Relaxed surfaces of Pd7SnSi2 (I4/mmm)

Miller indices refer to the conventional cell with roughly a = 4.0 Å, c = 19.9 Å. A slab's termination, or an adsorbate's site, needn't be the most stable one. Unless it was free, the lattice is the bulk crystal's, which may come from another functional.

A (001) slab (14 Pd, 4 Si and 2 Sn atoms), relaxed in RPBE with the first 10 atoms held:
20
Lattice="5.709 0 0 0 5.709 0 0 0 22.183" pbc="T T F"
Pd 2.855 0 5.847
Pd 0 2.855 5.847
Sn 0 0 5.93
Sn 2.855 2.855 5.93
Pd 1.427 1.427 8.005
Pd 4.282 1.427 8.005
Pd 1.427 4.282 8.005
Pd 4.282 4.282 8.005
Si 2.855 0 9.393
Si 0 2.855 9.393
Pd 1.434 1.421 10.879
Pd 4.288 1.434 10.879
Pd 1.421 4.275 10.879
Pd 4.275 4.288 10.879
Si 0 0 12.47
Si 2.855 2.855 12.47
Pd 3.868 1.013 13.646
Pd 1.013 1.841 13.646
Pd 4.696 3.868 13.646
Pd 1.841 4.696 13.646

A (001) slab with O added as an adsorbate (1 O, 14 Pd, 4 Si and 2 Sn atoms), relaxed in RPBE with the first 10 atoms held:
21
Lattice="5.709 0 0 0 5.709 0 0 0 22.183" pbc="T T F"
Pd 2.855 0 5.847
Pd 0 2.855 5.847
Sn 0 0 5.93
Sn 2.855 2.855 5.93
Pd 1.427 1.427 8.005
Pd 4.282 1.427 8.005
Pd 1.427 4.282 8.005
Pd 4.282 4.282 8.005
Si 2.855 0 9.393
Si 0 2.855 9.393
Pd 1.464 1.418 10.89
Pd 4.291 1.465 10.889
Pd 1.416 4.245 10.891
Pd 4.244 4.292 10.89
Si 5.706 0.002 12.36
Si 2.853 2.857 12.509
Pd 3.922 0.859 13.63
Pd 0.85 1.787 13.629
Pd 4.851 3.93 13.633
Pd 1.78 4.86 13.632
O 2.849 2.862 14.225

A (001) slab (14 Pd, 4 Si and 2 Sn atoms), relaxed in RPBE with the first 12 atoms held:
20
Lattice="5.709 0 0 0 5.709 0 0 0 22.183" pbc="T T F"
Pd 3.869 1.015 6.018
Pd 1.015 1.84 6.018
Pd 4.694 3.869 6.018
Pd 1.84 4.694 6.018
Si 0 0 7.196
Si 2.855 2.855 7.196
Pd 1.427 1.427 8.784
Pd 4.282 1.427 8.784
Pd 1.427 4.282 8.784
Pd 4.282 4.282 8.784
Si 2.855 0 10.29
Si 0 2.855 10.29
Pd 1.428 1.426 11.692
Pd 4.282 1.428 11.693
Pd 1.426 4.28 11.691
Pd 4.28 4.282 11.692
Sn 5.705 0.002 13.769
Pd 0.003 2.857 13.843
Sn 2.856 2.851 13.769
Pd 2.85 5.704 13.842

A (001) slab with CO added as an adsorbate (1 C, 1 O, 14 Pd, 4 Si and 2 Sn atoms), relaxed in RPBE with the first 10 atoms held:
22
Lattice="5.709 0 0 0 5.709 0 0 0 22.183" pbc="T T F"
Pd 2.855 0 5.847
Pd 0 2.855 5.847
Sn 0 0 5.93
Sn 2.855 2.855 5.93
Pd 1.427 1.427 8.005
Pd 4.282 1.427 8.005
Pd 1.427 4.282 8.005
Pd 4.282 4.282 8.005
Si 2.855 0 9.393
Si 0 2.855 9.393
Pd 4.256 4.307 10.848
Pd 1.44 1.414 10.895
Pd 4.299 1.449 10.901
Pd 1.405 4.264 10.901
Si 2.86 2.843 12.456
Si 0.01 5.702 12.456
Pd 4.812 3.75 13.529
Pd 3.857 0.97 13.673
Pd 1.882 4.705 13.674
Pd 1.116 1.737 13.798
C 2.371 0.483 15.139
O 2.347 0.507 16.317

A (001) slab with CO added as an adsorbate (1 C, 1 O, 14 Pd, 4 Si and 2 Sn atoms), relaxed in RPBE with the first 10 atoms held:
22
Lattice="5.709 0 0 0 5.709 0 0 0 22.183" pbc="T T F"
Pd 2.855 0 5.847
Pd 0 2.855 5.847
Sn 0 0 5.93
Sn 2.855 2.855 5.93
Pd 1.427 1.427 8.005
Pd 4.282 1.427 8.005
Pd 1.427 4.282 8.005
Pd 4.282 4.282 8.005
Si 2.855 0 9.393
Si 0 2.855 9.393
Pd 1.446 1.408 10.898
Pd 4.3 1.446 10.867
Pd 1.409 4.263 10.867
Pd 4.263 4.301 10.898
Si 0 0 12.459
Si 2.854 2.854 12.459
Pd 3.844 0.989 13.616
Pd 1.866 4.72 13.616
Pd 0.969 1.885 13.665
Pd 4.741 3.822 13.663
C 5.708 2.855 15.243
O 0 2.855 16.412

A (001) slab with CO added as an adsorbate (1 C, 1 O, 14 Pd, 4 Si and 2 Sn atoms), relaxed in RPBE with the first 10 atoms held:
22
Lattice="5.709 0 0 0 5.709 0 0 0 22.183" pbc="T T F"
Pd 2.855 0 5.847
Pd 0 2.855 5.847
Sn 0 0 5.93
Sn 2.855 2.855 5.93
Pd 1.427 1.427 8.005
Pd 4.282 1.427 8.005
Pd 1.427 4.282 8.005
Pd 4.282 4.282 8.005
Si 2.855 0 9.393
Si 0 2.855 9.393
Pd 1.442 1.413 10.948
Pd 4.31 1.426 10.861
Pd 1.429 4.253 10.862
Pd 4.276 4.288 10.864
Si 2.911 2.829 12.446
Si 0.026 5.653 12.446
Pd 3.888 0.94 13.577
Pd 4.769 3.795 13.58
Pd 1.915 4.676 13.576
Pd 1.045 1.81 13.714
C 0.917 1.938 15.637
O 0.876 1.978 16.789
